Relaxed structures: Fm-3m MgS(100) on Pna21 CdP2(100)

10 cells of MgS(100) on 5 of CdP2(100), with [021] along [012]; the film is strained by +4.3% and −0.2% in the plane and −1.0% along its normal. The learned potential PET-MAD placed the film on the substrate, for up to three pairs of terminations. DFT then relaxed up to 6 Å on each side of the interface, with the rest of the substrate held and the rest of the film rigid, and the same atoms of each slab alone.

The interface (40 Cd, 70 Mg, 80 P and 70 S atoms), relaxed in r2SCAN+rVV10:
260
Lattice="-10.3401 5.4024 0 -5.1701 -10.8047 0 0 0 50.4" pbc="T T F"
P -5.818 -8.306 7.295
P -10.988 -2.904 7.295
P -5.818 -2.904 7.295
P -10.988 2.499 7.295
P -5.818 2.499 7.295
Cd -12.715 -4.758 7.58
Cd -7.545 -4.758 7.58
Cd -2.375 -4.758 7.58
Cd -7.545 0.645 7.58
Cd -2.375 0.645 7.58
P -12.099 -6.962 8.587
P -6.929 -6.962 8.587
P -12.099 -1.56 8.587
P -6.929 -1.56 8.587
P -1.759 -1.56 8.587
P -4.46 -9.308 8.739
P -9.63 -3.906 8.739
P -4.46 -3.906 8.739
P -9.63 1.497 8.739
P -4.46 1.497 8.739
P -8.552 -7.787 9.845
P -13.722 -2.385 9.845
P -8.552 -2.385 9.845
P -3.382 -2.385 9.845
P -8.552 3.017 9.845
Cd -10.326 -5.959 10.185
Cd -5.156 -5.959 10.185
Cd -10.326 -0.557 10.185
Cd -5.156 -0.557 10.185
Cd -10.326 4.845 10.185
Cd -7.752 -8.645 12.079
Cd -12.922 -3.242 12.079
Cd -7.752 -3.242 12.079
Cd -2.582 -3.242 12.079
Cd -7.752 2.16 12.079
P -11.135 -5.085 12.414
P -5.965 -5.085 12.414
P -11.135 0.318 12.414
P -5.965 0.318 12.414
P -0.795 0.318 12.414
P -12.153 -6.628 13.537
P -6.983 -6.628 13.537
P -12.153 -1.226 13.537
P -6.983 -1.226 13.537
P -1.813 -1.226 13.537
P -14.738 -4.176 13.662
P -9.568 -4.176 13.662
P -4.398 -4.176 13.662
P -9.568 1.226 13.662
P -4.398 1.226 13.662
P -13.72 -5.72 14.785
P -8.55 -5.72 14.785
P -3.38 -5.72 14.785
P -8.55 -0.317 14.785
P -3.38 -0.317 14.785
Cd -10.337 -7.562 15.12
Cd -5.167 -7.562 15.12
Cd -10.337 -2.16 15.12
Cd -5.167 -2.16 15.12
Cd -10.337 3.242 15.12
Cd -12.922 -4.861 17.038
Cd -7.752 -4.861 17.038
Cd -2.582 -4.861 17.038
Cd -7.752 0.541 17.038
Cd -2.582 0.541 17.038
P -5.965 -8.421 17.373
P -11.135 -3.019 17.373
P -5.965 -3.019 17.373
P -11.135 2.384 17.373
P -5.965 2.384 17.373
P -12.153 -6.877 18.497
P -6.983 -6.877 18.497
P -12.153 -1.475 18.497
P -6.983 -1.475 18.497
P -1.813 -1.475 18.497
P -14.738 -3.927 18.621
P -9.568 -3.927 18.621
P -4.398 -3.927 18.621
P -9.568 1.475 18.621
P -4.398 1.475 18.621
P -8.55 -7.786 19.745
P -13.72 -2.384 19.745
P -8.55 -2.384 19.745
P -3.38 -2.384 19.745
P -8.55 3.019 19.745
Cd -10.337 -5.943 20.08
Cd -5.167 -5.944 20.08
Cd -10.337 -0.541 20.08
Cd -5.167 -0.541 20.08
Cd -10.337 4.861 20.08
Cd -12.895 -3.249 21.942
Cd -7.756 -8.566 22.046
Cd -7.695 -3.32 21.971
Cd -2.577 -3.256 22.003
Cd -7.852 2.144 22.025
P -11.138 -5.07 22.259
P -11.109 0.338 22.315
P -6.054 0.323 22.293
P -0.798 0.363 22.301
P -5.933 -5.188 22.448
P -12.23 -6.569 23.351
P -12.135 -1.246 23.363
P -7.09 -1.22 23.423
P -1.862 -1.164 23.43
P -9.536 -4.233 23.518
P -14.707 -4.143 23.528
P -4.465 1.248 23.528
P -7.004 -6.653 23.665
P -4.306 -4.282 23.654
P -9.592 1.187 23.682
Cd -4.98 -2.04 24.588
P -13.603 -5.572 24.722
P -8.632 -5.665 24.827
P -3.124 -5.703 24.809
P -3.307 -0.115 24.751
Cd -10.436 -7.522 24.876
Cd -10.3 -2.215 24.864
P -8.492 -0.268 24.853
Cd -10.232 3.399 24.869
Cd -4.957 -7.543 24.966
Mg -13.023 -4.931 27.33
S -10.935 -3.182 27.321
S -11.446 -7.193 27.38
S -4.312 -8.159 27.499
Mg -9.232 -5.393 27.483
S -7.814 -7.668 27.623
S -7.267 -3.732 27.648
Mg -12.571 -0.971 27.567
S -10.457 0.535 27.64
S -10.033 4.162 27.557
S -3.782 -4.291 27.74
Mg -8.815 -1.554 27.681
S -6.716 -0.057 27.728
Mg -8.329 1.995 27.712
Mg -6.372 -9.822 27.769
Mg -5.833 -5.897 27.798
Mg -4.671 1.494 27.806
Mg -1.709 -2.795 27.87
Mg -5.254 -2.178 27.925
S -3.189 -0.643 27.863
S -13 -4.923 30.027
S -9.43 -5.418 30.109
Mg -10.964 -3.278 30.131
Mg -4.224 -8.172 30.184
Mg -7.85 -7.605 30.19
Mg -11.448 -7.05 30.162
Mg -7.358 -3.803 30.204
S -8.914 -1.663 30.218
S -12.525 -1.176 30.163
Mg -6.798 -0.042 30.247
Mg -10.445 0.474 30.198
S -8.339 2.142 30.219
Mg -9.903 4.251 30.194
S -6.248 -9.787 30.26
S -5.794 -6.012 30.262
Mg -3.728 -4.378 30.256
S -1.624 -2.786 30.322
Mg -3.179 -0.605 30.31
S -4.739 1.626 30.281
S -5.281 -2.21 30.355
Mg -6.297 -9.773 32.799
S -4.229 -8.152 32.799
S -7.848 -7.612 32.799
S -11.467 -7.072 32.799
Mg -5.78 -5.991 32.799
Mg -9.399 -5.451 32.799
Mg -13.018 -4.911 32.799
S -3.712 -4.371 32.799
S -7.331 -3.83 32.799
S -10.95 -3.29 32.799
Mg -1.644 -2.75 32.799
Mg -5.263 -2.21 32.799
Mg -8.882 -1.669 32.799
Mg -12.501 -1.129 32.799
S -3.195 -0.589 32.799
S -6.814 -0.049 32.799
S -10.433 0.492 32.799
Mg -4.746 1.572 32.799
Mg -8.365 2.112 32.799
S -9.916 4.273 32.799
S -6.297 -9.773 35.364
Mg -4.229 -8.152 35.364
Mg -7.848 -7.612 35.364
Mg -11.467 -7.072 35.364
S -5.78 -5.991 35.364
S -9.399 -5.451 35.364
S -13.018 -4.911 35.364
Mg -3.712 -4.371 35.364
Mg -7.331 -3.83 35.364
Mg -10.95 -3.29 35.364
S -1.644 -2.75 35.364
S -5.263 -2.21 35.364
S -8.882 -1.669 35.364
S -12.501 -1.129 35.364
Mg -3.195 -0.589 35.364
Mg -6.814 -0.049 35.364
Mg -10.433 0.492 35.364
S -4.746 1.572 35.364
S -8.365 2.112 35.364
Mg -9.916 4.273 35.364
Mg -6.297 -9.773 37.929
S -4.229 -8.152 37.929
S -7.848 -7.612 37.929
S -11.467 -7.072 37.929
Mg -5.78 -5.991 37.929
Mg -9.399 -5.451 37.929
Mg -13.018 -4.911 37.929
S -3.712 -4.371 37.929
S -7.331 -3.83 37.929
S -10.95 -3.29 37.929
Mg -1.644 -2.75 37.929
Mg -5.263 -2.21 37.929
Mg -8.882 -1.669 37.929
Mg -12.501 -1.129 37.929
S -3.195 -0.589 37.929
S -6.814 -0.049 37.929
S -10.433 0.492 37.929
Mg -4.746 1.572 37.929
Mg -8.365 2.112 37.929
S -9.916 4.273 37.929
S -6.298 -9.776 40.464
Mg -4.229 -8.152 40.538
Mg -7.848 -7.611 40.538
Mg -11.467 -7.071 40.538
S -5.781 -5.994 40.464
S -9.4 -5.454 40.464
S -13.02 -4.914 40.464
Mg -3.712 -4.37 40.538
Mg -7.331 -3.83 40.538
Mg -10.95 -3.289 40.538
S -1.645 -2.753 40.464
S -5.264 -2.213 40.464
S -8.883 -1.672 40.464
S -12.502 -1.132 40.464
Mg -3.195 -0.588 40.538
Mg -6.814 -0.048 40.538
Mg -10.433 0.492 40.538
S -4.747 1.569 40.464
S -8.366 2.109 40.464
Mg -9.916 4.274 40.538
Mg -6.302 -9.771 42.947
Mg -5.785 -5.989 42.947
Mg -9.404 -5.449 42.947
Mg -13.023 -4.909 42.947
Mg -1.649 -2.748 42.947
Mg -5.268 -2.208 42.947
Mg -8.887 -1.667 42.947
Mg -12.506 -1.127 42.947
Mg -4.751 1.574 42.947
Mg -8.37 2.114 42.947
S -4.231 -8.155 43.124
S -7.85 -7.615 43.124
S -11.469 -7.075 43.124
S -3.714 -4.374 43.124
S -7.333 -3.833 43.124
S -10.952 -3.293 43.124
S -3.197 -0.592 43.124
S -6.816 -0.052 43.124
S -10.435 0.489 43.124
S -9.918 4.27 43.124

The strained slab of Fm-3m MgS(100) alone (70 Mg and 70 S atoms), relaxed in r2SCAN+rVV10:
140
Lattice="-10.3401 5.4024 0 -5.1701 -10.8047 0 0 0 28.8" pbc="T T F"
S -4.23 -8.166 6.627
S -7.849 -7.626 6.627
S -11.468 -7.086 6.627
S -3.713 -4.385 6.627
S -7.332 -3.844 6.627
S -10.951 -3.304 6.627
S -3.196 -0.603 6.627
S -6.815 -0.063 6.627
S -10.434 0.478 6.627
S -9.917 4.259 6.627
Mg -6.299 -9.785 6.808
Mg -5.782 -6.003 6.808
Mg -9.401 -5.463 6.808
Mg -13.02 -4.923 6.808
Mg -1.646 -2.762 6.808
Mg -5.265 -2.221 6.808
Mg -8.884 -1.681 6.808
Mg -12.503 -1.141 6.808
Mg -4.748 1.56 6.808
Mg -8.367 2.1 6.808
Mg -4.228 -8.164 9.225
Mg -7.847 -7.624 9.225
Mg -11.466 -7.083 9.225
Mg -3.711 -4.382 9.225
Mg -7.33 -3.842 9.225
Mg -10.949 -3.302 9.225
Mg -3.194 -0.601 9.225
Mg -6.813 -0.06 9.225
Mg -10.432 0.48 9.225
Mg -9.915 4.261 9.225
S -6.296 -9.785 9.288
S -5.779 -6.004 9.288
S -9.398 -5.463 9.288
S -13.017 -4.923 9.288
S -1.643 -2.762 9.288
S -5.262 -2.222 9.288
S -8.881 -1.682 9.288
S -12.5 -1.142 9.288
S -4.745 1.56 9.288
S -8.364 2.1 9.288
Mg -6.294 -9.782 11.835
S -4.226 -8.162 11.835
S -7.845 -7.622 11.835
S -11.464 -7.081 11.835
Mg -5.777 -6.001 11.835
Mg -9.396 -5.461 11.835
Mg -13.015 -4.92 11.835
S -3.709 -4.38 11.835
S -7.328 -3.84 11.835
S -10.947 -3.3 11.835
Mg -1.641 -2.76 11.835
Mg -5.26 -2.219 11.835
Mg -8.879 -1.679 11.835
Mg -12.498 -1.139 11.835
S -3.192 -0.598 11.835
S -6.811 -0.058 11.835
S -10.43 0.482 11.835
Mg -4.743 1.562 11.835
Mg -8.362 2.103 11.835
S -9.913 4.264 11.835
S -6.294 -9.782 14.4
Mg -4.226 -8.162 14.4
Mg -7.845 -7.622 14.4
Mg -11.464 -7.081 14.4
S -5.777 -6.001 14.4
S -9.396 -5.461 14.4
S -13.015 -4.92 14.4
Mg -3.709 -4.38 14.4
Mg -7.328 -3.84 14.4
Mg -10.947 -3.3 14.4
S -1.641 -2.76 14.4
S -5.26 -2.219 14.4
S -8.879 -1.679 14.4
S -12.498 -1.139 14.4
Mg -3.192 -0.598 14.4
Mg -6.811 -0.058 14.4
Mg -10.43 0.482 14.4
S -4.743 1.562 14.4
S -8.362 2.103 14.4
Mg -9.913 4.264 14.4
Mg -6.294 -9.782 16.965
S -4.226 -8.162 16.965
S -7.845 -7.622 16.965
S -11.464 -7.081 16.965
Mg -5.777 -6.001 16.965
Mg -9.396 -5.461 16.965
Mg -13.015 -4.92 16.965
S -3.709 -4.38 16.965
S -7.328 -3.84 16.965
S -10.947 -3.3 16.965
Mg -1.641 -2.76 16.965
Mg -5.26 -2.219 16.965
Mg -8.879 -1.679 16.965
Mg -12.498 -1.139 16.965
S -3.192 -0.598 16.965
S -6.811 -0.058 16.965
S -10.43 0.482 16.965
Mg -4.743 1.562 16.965
Mg -8.362 2.103 16.965
S -9.913 4.264 16.965
S -6.295 -9.785 19.5
S -5.778 -6.004 19.5
S -9.397 -5.464 19.5
S -13.016 -4.923 19.5
S -1.642 -2.763 19.5
S -5.261 -2.222 19.5
S -8.88 -1.682 19.5
S -12.499 -1.142 19.5
S -4.744 1.559 19.5
S -8.363 2.1 19.5
Mg -4.226 -8.161 19.574
Mg -7.845 -7.621 19.574
Mg -11.464 -7.081 19.574
Mg -3.709 -4.379 19.574
Mg -7.328 -3.839 19.574
Mg -10.947 -3.299 19.574
Mg -3.192 -0.598 19.574
Mg -6.811 -0.058 19.574
Mg -10.43 0.483 19.574
Mg -9.913 4.264 19.574
Mg -6.299 -9.78 21.983
Mg -5.782 -5.999 21.983
Mg -9.401 -5.458 21.983
Mg -13.02 -4.918 21.983
Mg -1.646 -2.757 21.983
Mg -5.265 -2.217 21.983
Mg -8.884 -1.677 21.983
Mg -12.503 -1.137 21.983
Mg -4.748 1.565 21.983
Mg -8.367 2.105 21.983
S -4.228 -8.165 22.16
S -7.847 -7.624 22.16
S -11.466 -7.084 22.16
S -3.711 -4.383 22.16
S -7.33 -3.843 22.16
S -10.949 -3.303 22.16
S -3.194 -0.601 22.16
S -6.813 -0.061 22.16
S -10.432 0.479 22.16
S -9.915 4.261 22.16
